Relaxed structures from a DFT study of these cases:
- a single Ru adatom on bare RuAl(110)
- a 2-atom Ru cluster on bare RuAl(110)
- a 3-atom Ru cluster on bare RuAl(110)
- a 4-atom Ru cluster on bare RuAl(110)
- a 5-atom Ru cluster on bare RuAl(110)
- a 6-atom Ru cluster on bare RuAl(110)

They can include metastable forms and reference structures, such as a clean host or a free molecule. Learned potentials proposed many of the starting structures, and made any amorphous part.

A slab (Al32Ru38, net moment 0.6 μB), relaxed in PBEsol with the first 32 atoms held:
70
Lattice="11.9071 0 0 -5.9535 8.4196 0 0 0 24.8" pbc="T T F"
Al 1.488 0 2
Al 4.465 0 2
Al 7.442 0 2
Al 10.419 0 2
Ru 0 2.105 2
Ru 2.977 2.105 2
Ru 5.954 2.105 2
Ru 8.93 2.105 2
Al -1.488 4.21 2
Al 1.488 4.21 2
Al 4.465 4.21 2
Al 7.442 4.21 2
Ru -2.977 6.315 2
Ru 0 6.315 2
Ru 2.977 6.315 2
Ru 5.954 6.315 2
Ru 0 0 4.105
Ru 2.977 0 4.105
Ru 5.954 0 4.105
Ru 8.93 0 4.105
Al -1.488 2.105 4.105
Al 1.488 2.105 4.105
Al 4.465 2.105 4.105
Al 7.442 2.105 4.105
Ru -2.977 4.21 4.105
Ru 0 4.21 4.105
Ru 2.977 4.21 4.105
Ru 5.954 4.21 4.105
Al -4.465 6.315 4.105
Al -1.488 6.315 4.105
Al 1.488 6.315 4.105
Al 4.465 6.315 4.105
Al 10.344 0.005 6.127
Al 4.391 4.204 6.127
Al 1.548 0.007 6.16
Al 7.442 0.023 6.195
Ru 2.986 2.089 6.245
Ru 8.94 2.12 6.245
Al -1.464 4.215 6.201
Al 1.488 4.187 6.196
Al 7.501 4.203 6.16
Ru -2.963 6.315 6.222
Ru 0.028 6.314 6.191
Ru 2.926 6.315 6.153
Ru 5.966 6.315 6.164
Al -1.464 8.414 6.201
Ru 0.002 2.083 6.259
Ru 5.956 2.127 6.258
Al 4.42 6.315 8.036
Ru -0.058 0.107 8.161
Ru 5.896 4.104 8.162
Al 7.355 6.315 8.217
Ru 6.023 0.002 8.293
Ru 0.068 4.208 8.293
Al -1.377 6.316 8.291
Ru 8.981 0.011 8.406
Al 4.434 2.01 8.392
Al 1.547 2.103 8.429
Al 7.501 2.109 8.429
Al -1.521 2.2 8.392
Ru 3.029 4.199 8.406
Ru -2.981 4.258 8.39
Al 1.549 6.313 8.356
Ru -2.982 8.372 8.39
Ru 4.703 7.5 10.15
Ru 7.142 4.608 10.161
Ru 4.706 5.131 10.151
Ru -3.039 6.316 10.21
Ru -4.766 8.021 10.161
Ru 6.624 6.315 11.746

A slab (Al32Ru38), relaxed in PBEsol with the first 32 atoms held:
70
Lattice="11.9071 0 0 -5.9535 8.4196 0 0 0 24.8" pbc="T T F"
Al 1.488 0 2
Al 4.465 0 2
Al 7.442 0 2
Al 10.419 0 2
Ru 0 2.105 2
Ru 2.977 2.105 2
Ru 5.954 2.105 2
Ru 8.93 2.105 2
Al -1.488 4.21 2
Al 1.488 4.21 2
Al 4.465 4.21 2
Al 7.442 4.21 2
Ru -2.977 6.315 2
Ru 0 6.315 2
Ru 2.977 6.315 2
Ru 5.954 6.315 2
Ru 0 0 4.105
Ru 2.977 0 4.105
Ru 5.954 0 4.105
Ru 8.93 0 4.105
Al -1.488 2.105 4.105
Al 1.488 2.105 4.105
Al 4.465 2.105 4.105
Al 7.442 2.105 4.105
Ru -2.977 4.21 4.105
Ru 0 4.21 4.105
Ru 2.977 4.21 4.105
Ru 5.954 4.21 4.105
Al -4.465 6.315 4.105
Al -1.488 6.315 4.105
Al 1.488 6.315 4.105
Al 4.465 6.315 4.105
Al -1.431 4.206 6.135
Al 1.436 4.213 6.119
Al 4.439 8.399 6.144
Al 4.507 0.03 6.182
Al 7.415 0.02 6.231
Ru 0.006 2.064 6.202
Ru 2.924 2.104 6.231
Ru 8.96 2.112 6.196
Ru 5.951 2.157 6.234
Al 4.419 4.214 6.161
Al 7.49 4.214 6.151
Ru -2.94 6.324 6.211
Ru 0.003 6.33 6.188
Ru 2.95 6.31 6.23
Al -4.473 8.394 6.191
Ru 5.953 6.284 6.252
Ru 8.995 0.002 8.28
Al -1.411 2.083 8.31
Al 7.574 2.059 8.259
Al 4.298 2.159 8.255
Ru -2.787 4.18 8.292
Ru 0.04 4.232 8.274
Ru 5.982 4.194 8.321
Ru 2.744 4.252 8.302
Al -4.305 6.247 8.259
Al 4.389 6.275 8.325
Al -1.412 6.356 8.317
Al 1.411 6.475 8.334
Ru 5.876 8.364 8.338
Ru 5.872 0.155 8.441
Al 1.418 2.048 8.387
Ru -2.958 8.409 8.354
Ru 5.921 2.256 10.069
Ru -4.516 8.074 10.144
Ru 7.646 4.034 10.157
Ru 4.263 4.172 10.15
Ru 6.134 6.06 10.23
Ru 5.928 4.22 11.838

A slab (Al32Ru38, net moment 2.9 μB), relaxed in r2SCAN+rVV10 with the first 32 atoms held:
70
Lattice="11.9071 0 0 -5.9535 8.4196 0 0 0 24.8" pbc="T T F"
Al 1.488 0 2
Al 4.465 0 2
Al 7.442 0 2
Al 10.419 0 2
Ru 0 2.105 2
Ru 2.977 2.105 2
Ru 5.954 2.105 2
Ru 8.93 2.105 2
Al -1.488 4.21 2
Al 1.488 4.21 2
Al 4.465 4.21 2
Al 7.442 4.21 2
Ru -2.977 6.315 2
Ru 0 6.315 2
Ru 2.977 6.315 2
Ru 5.954 6.315 2
Ru 0 0 4.105
Ru 2.977 0 4.105
Ru 5.954 0 4.105
Ru 8.93 0 4.105
Al -1.488 2.105 4.105
Al 1.488 2.105 4.105
Al 4.465 2.105 4.105
Al 7.442 2.105 4.105
Ru -2.977 4.21 4.105
Ru 0 4.21 4.105
Ru 2.977 4.21 4.105
Ru 5.954 4.21 4.105
Al -4.465 6.315 4.105
Al -1.488 6.315 4.105
Al 1.488 6.315 4.105
Al 4.465 6.315 4.105
Al 1.442 8.41 6.148
Al 4.511 8.41 6.148
Ru -0.026 2.11 6.208
Ru 2.977 2.111 6.21
Ru 5.98 2.11 6.208
Ru 8.93 2.077 6.203
Al -1.525 4.215 6.155
Al 1.465 4.205 6.16
Al 4.489 4.205 6.16
Al 7.478 4.215 6.156
Ru -2.977 6.321 6.203
Ru -0.007 6.311 6.239
Ru 2.977 6.319 6.248
Ru 5.96 6.311 6.239
Al -4.441 8.416 6.213
Al -1.512 8.416 6.213
Ru 8.93 0.072 8.217
Al 1.369 2.047 8.237
Al 4.584 2.046 8.237
Al 7.468 2.125 8.314
Al 10.392 2.125 8.314
Ru 2.977 4.101 8.308
Ru -2.977 4.242 8.291
Al 1.477 6.198 8.298
Al 4.477 6.198 8.298
Al -4.426 6.377 8.317
Al -1.527 6.377 8.317
Ru 2.977 0.09 8.425
Ru -0.087 4.191 8.357
Ru 6.041 4.191 8.357
Ru 0.074 8.383 8.396
Ru 5.88 8.383 8.396
Ru 2.977 2.179 10.162
Ru 1.746 7.806 10.2
Ru 4.208 7.806 10.199
Ru 1.316 3.889 10.31
Ru 4.637 3.89 10.31
Ru 2.977 5.566 10.435

A slab (Al32Ru38), relaxed in RPBE with the first 32 atoms held:
70
Lattice="11.9071 0 0 -5.9535 8.4196 0 0 0 24.8" pbc="T T F"
Al 1.488 0 2
Al 4.465 0 2
Al 7.442 0 2
Al 10.419 0 2
Ru 0 2.105 2
Ru 2.977 2.105 2
Ru 5.954 2.105 2
Ru 8.93 2.105 2
Al -1.488 4.21 2
Al 1.488 4.21 2
Al 4.465 4.21 2
Al 7.442 4.21 2
Ru -2.977 6.315 2
Ru 0 6.315 2
Ru 2.977 6.315 2
Ru 5.954 6.315 2
Ru 0 0 4.105
Ru 2.977 0 4.105
Ru 5.954 0 4.105
Ru 8.93 0 4.105
Al -1.488 2.105 4.105
Al 1.488 2.105 4.105
Al 4.465 2.105 4.105
Al 7.442 2.105 4.105
Ru -2.977 4.21 4.105
Ru 0 4.21 4.105
Ru 2.977 4.21 4.105
Ru 5.954 4.21 4.105
Al -4.465 6.315 4.105
Al -1.488 6.315 4.105
Al 1.488 6.315 4.105
Al 4.465 6.315 4.105
Ru 8.93 2.077 6.242
Al -1.521 4.215 6.204
Al 1.473 4.208 6.219
Al 4.481 4.208 6.219
Al 7.475 4.215 6.204
Al 1.447 8.409 6.199
Al 4.507 8.409 6.199
Al 1.507 0.001 6.264
Al 4.447 0.001 6.264
Ru -0.026 2.111 6.253
Ru 2.977 2.113 6.264
Ru 5.979 2.111 6.252
Ru -2.977 6.325 6.254
Ru -0.006 6.31 6.294
Ru 2.977 6.32 6.309
Ru 5.96 6.31 6.294
Ru 8.93 0.056 8.308
Al 1.355 2.057 8.343
Al 4.599 2.057 8.343
Al 7.478 2.116 8.42
Al 10.383 2.115 8.42
Ru 2.977 4.09 8.435
Ru -2.976 4.241 8.374
Al 1.475 6.196 8.432
Al 4.479 6.196 8.432
Al -4.424 6.38 8.433
Al -1.529 6.381 8.433
Ru 2.977 0.094 8.523
Ru -0.099 4.193 8.457
Ru 6.052 4.193 8.457
Ru 0.077 8.383 8.501
Ru 5.877 8.383 8.501
Ru 2.977 2.143 10.293
Ru 1.741 7.845 10.341
Ru 4.213 7.846 10.341
Ru 1.3 3.879 10.474
Ru 4.653 3.879 10.474
Ru 2.976 5.558 10.603

A slab (Al32Ru38, net moment 5 μB), relaxed in r2SCAN+rVV10 with the first 32 atoms held:
70
Lattice="11.9071 0 0 -5.9535 8.4196 0 0 0 24.8" pbc="T T F"
Al 1.488 0 2
Al 4.465 0 2
Al 7.442 0 2
Al 10.419 0 2
Ru 0 2.105 2
Ru 2.977 2.105 2
Ru 5.954 2.105 2
Ru 8.93 2.105 2
Al -1.488 4.21 2
Al 1.488 4.21 2
Al 4.465 4.21 2
Al 7.442 4.21 2
Ru -2.977 6.315 2
Ru 0 6.315 2
Ru 2.977 6.315 2
Ru 5.954 6.315 2
Ru 0 0 4.105
Ru 2.977 0 4.105
Ru 5.954 0 4.105
Ru 8.93 0 4.105
Al -1.488 2.105 4.105
Al 1.488 2.105 4.105
Al 4.465 2.105 4.105
Al 7.442 2.105 4.105
Ru -2.977 4.21 4.105
Ru 0 4.21 4.105
Ru 2.977 4.21 4.105
Ru 5.954 4.21 4.105
Al -4.465 6.315 4.105
Al -1.488 6.315 4.105
Al 1.488 6.315 4.105
Al 4.465 6.315 4.105
Al -1.434 4.203 6.137
Al 1.435 4.211 6.119
Al 7.487 4.21 6.146
Al 4.506 0.024 6.186
Al 7.418 0.016 6.236
Ru 0.006 2.067 6.204
Ru 2.935 2.1 6.234
Ru 5.95 2.15 6.238
Ru 8.952 2.104 6.202
Al 4.421 4.212 6.156
Ru -2.946 6.322 6.215
Ru 0.002 6.329 6.194
Ru 2.954 6.309 6.227
Ru 5.955 6.285 6.249
Al -4.476 8.396 6.204
Al 4.443 8.399 6.157
Al -4.334 6.25 8.25
Ru 8.995 0.002 8.31
Al -1.418 2.083 8.29
Al 7.555 2.06 8.26
Al 4.32 2.159 8.263
Ru -2.802 4.181 8.3
Ru 0.036 4.233 8.297
Ru 5.979 4.187 8.323
Ru 2.744 4.25 8.305
Al 4.399 6.272 8.312
Al -1.419 6.354 8.299
Al 1.418 6.473 8.315
Al 1.424 2.037 8.351
Ru -2.958 8.402 8.378
Ru 5.885 8.361 8.39
Ru 5.874 0.152 8.46
Ru 5.941 2.304 10.152
Ru 7.663 4.067 10.181
Ru 4.248 4.188 10.161
Ru -4.491 8.06 10.213
Ru 6.116 6.015 10.271
Ru 5.889 4.196 11.948

A slab (Al32Ru38, net moment 2 μB), relaxed in RPBE with the first 32 atoms held:
70
Lattice="11.9071 0 0 -5.9535 8.4196 0 0 0 24.8" pbc="T T F"
Al 1.488 0 2
Al 4.465 0 2
Al 7.442 0 2
Al 10.419 0 2
Ru 0 2.105 2
Ru 2.977 2.105 2
Ru 5.954 2.105 2
Ru 8.93 2.105 2
Al -1.488 4.21 2
Al 1.488 4.21 2
Al 4.465 4.21 2
Al 7.442 4.21 2
Ru -2.977 6.315 2
Ru 0 6.315 2
Ru 2.977 6.315 2
Ru 5.954 6.315 2
Ru 0 0 4.105
Ru 2.977 0 4.105
Ru 5.954 0 4.105
Ru 8.93 0 4.105
Al -1.488 2.105 4.105
Al 1.488 2.105 4.105
Al 4.465 2.105 4.105
Al 7.442 2.105 4.105
Ru -2.977 4.21 4.105
Ru 0 4.21 4.105
Ru 2.977 4.21 4.105
Ru 5.954 4.21 4.105
Al -4.465 6.315 4.105
Al -1.488 6.315 4.105
Al 1.488 6.315 4.105
Al 4.465 6.315 4.105
Al 4.498 0.024 6.238
Ru 8.953 2.107 6.247
Al -1.442 4.205 6.19
Al 1.446 4.214 6.177
Al 4.426 4.213 6.219
Al 7.481 4.211 6.212
Ru 0.001 6.329 6.238
Al 4.448 8.401 6.207
Al 7.419 0.016 6.284
Ru 0.007 2.069 6.252
Ru 2.935 2.101 6.282
Ru 5.951 2.146 6.287
Ru -2.95 6.322 6.262
Ru 2.956 6.313 6.277
Ru 5.954 6.286 6.306
Al -4.474 8.396 6.257
Ru 8.985 0.003 8.393
Al -1.417 2.083 8.399
Al 7.553 2.074 8.361
Al 4.321 2.168 8.357
Ru -2.805 4.184 8.409
Ru 0.033 4.229 8.382
Ru 2.767 4.252 8.418
Al -4.324 6.261 8.37
Al -1.42 6.35 8.405
Al 4.398 6.275 8.43
Al 1.415 6.458 8.425
Al 1.426 2.052 8.475
Ru 5.98 4.2 8.455
Ru -2.957 8.413 8.485
Ru 5.891 8.37 8.476
Ru 5.876 0.138 8.553
Ru 5.923 2.252 10.259
Ru 4.242 4.166 10.349
Ru 7.668 4.027 10.352
Ru 6.131 6.064 10.424
Ru -4.501 8.095 10.351
Ru 5.917 4.231 12.098
